Relaxed crystal structures

Ba2AlSi3 (P6/mmm), relaxed in r2SCAN:
{"group": "P6/mmm", "cell": {"a": 8.387, "c": 5.174}, "sites": [["Ba", "1a", 0, 0, 0], ["Ba", "3f", 0.5, 0, 0], ["Al", "2d", "1/3", "2/3", 0.5], ["Si", "6m", 0.1635, 0.327, 0.5]]}

BaSi3 (I4/mmm), no spin, relaxed in r2SCAN:
{"group": "I4/mmm", "cell": {"a": 7.435, "c": 12.915}, "sites": [["Ba", "4d", 0, 0.5, 0.25], ["Ba", "4e", 0, 0, 0.184], ["Si", "8i", 0.3422, 0, 0], ["Si", "16m", 0.1899, 0.1899, 0.4095]]}

KBaSi4 (C2221), relaxed in r2SCAN:
{"group": "C222_1", "cell": {"a": 9.442, "b": 9.435, "c": 6.71}, "sites": [["Ba", "4a", 0.8699, 0, 0], ["K", "4b", 0, 0.6218, 0.25], ["Si", "8c", 0.8758, 0.2885, 0.2882], ["Si", "8c", 0.7125, 0.6261, 0.9631]]}

Ba2AlSi3 (R32), relaxed in r2SCAN:
{"group": "R32", "cell": {"a": 9.766, "c": 11.618}, "sites": [["Ba", "3a", 0, 0, 0], ["Ba", "9e", 0.7392, 0, 0.5], ["Al", "6c", 0, 0, 0.2945], ["Si", "18f", 0.2817, 0.0566, 0.2645]]}

RbBaSi4 (C2221), relaxed in r2SCAN:
{"group": "C222_1", "cell": {"a": 9.5, "b": 9.583, "c": 6.765}, "sites": [["Ba", "4a", 0.8685, 0, 0], ["Rb", "4b", 0, 0.6203, 0.25], ["Si", "8c", 0.8747, 0.2834, 0.2845], ["Si", "8c", 0.7101, 0.6247, 0.9624]]}

BaSi2 (I41/amd), no spin, relaxed in r2SCAN:
{"group": "I4_1/amd", "origin": 1, "cell": {"a": 4.673, "c": 14.182}, "sites": [["Ba", "4a", 0, 0, 0], ["Si", "8e", 0, 0, 0.4178]]}

KBaGeSi3 (P21), relaxed in r2SCAN:
{"group": "P2_1", "cell": {"a": 6.737, "b": 6.764, "c": 6.723, "beta": 90.54}, "sites": [["Ba", "2a", 0.1308, 0, 0.8737], ["K", "2a", 0.6212, 0.2505, 0.6253], ["Ge", "2a", 0.4183, 0.2897, 0.1737], ["Si", "2a", 0.8422, 0.7052, 0.5832], ["Si", "2a", 0.911, 0.9593, 0.3425], ["Si", "2a", 0.6707, 0.0339, 0.0885]]}

KBaGeSi3 (P21), no spin, relaxed in r2SCAN:
{"group": "P2_1", "cell": {"a": 6.728, "b": 6.755, "c": 6.742, "beta": 90.41}, "sites": [["K", "2a", 0.1215, 0, 0.8809], ["Ba", "2a", 0.6286, 0.2518, 0.6346], ["Ge", "2a", 0.4203, 0.2881, 0.1688], ["Si", "2a", 0.8425, 0.7063, 0.5786], ["Si", "2a", 0.9108, 0.9604, 0.3404], ["Si", "2a", 0.6738, 0.0356, 0.0879]]}

Ba3Si8 (R32), relaxed in r2SCAN:
{"group": "R32", "cell": {"a": 9.369, "c": 11.556}, "sites": [["Ba", "9e", 0.7418, 0, 0.5], ["Si", "6c", 0, 0, 0.2811], ["Si", "18f", 0.2798, 0.0537, 0.2633]]}
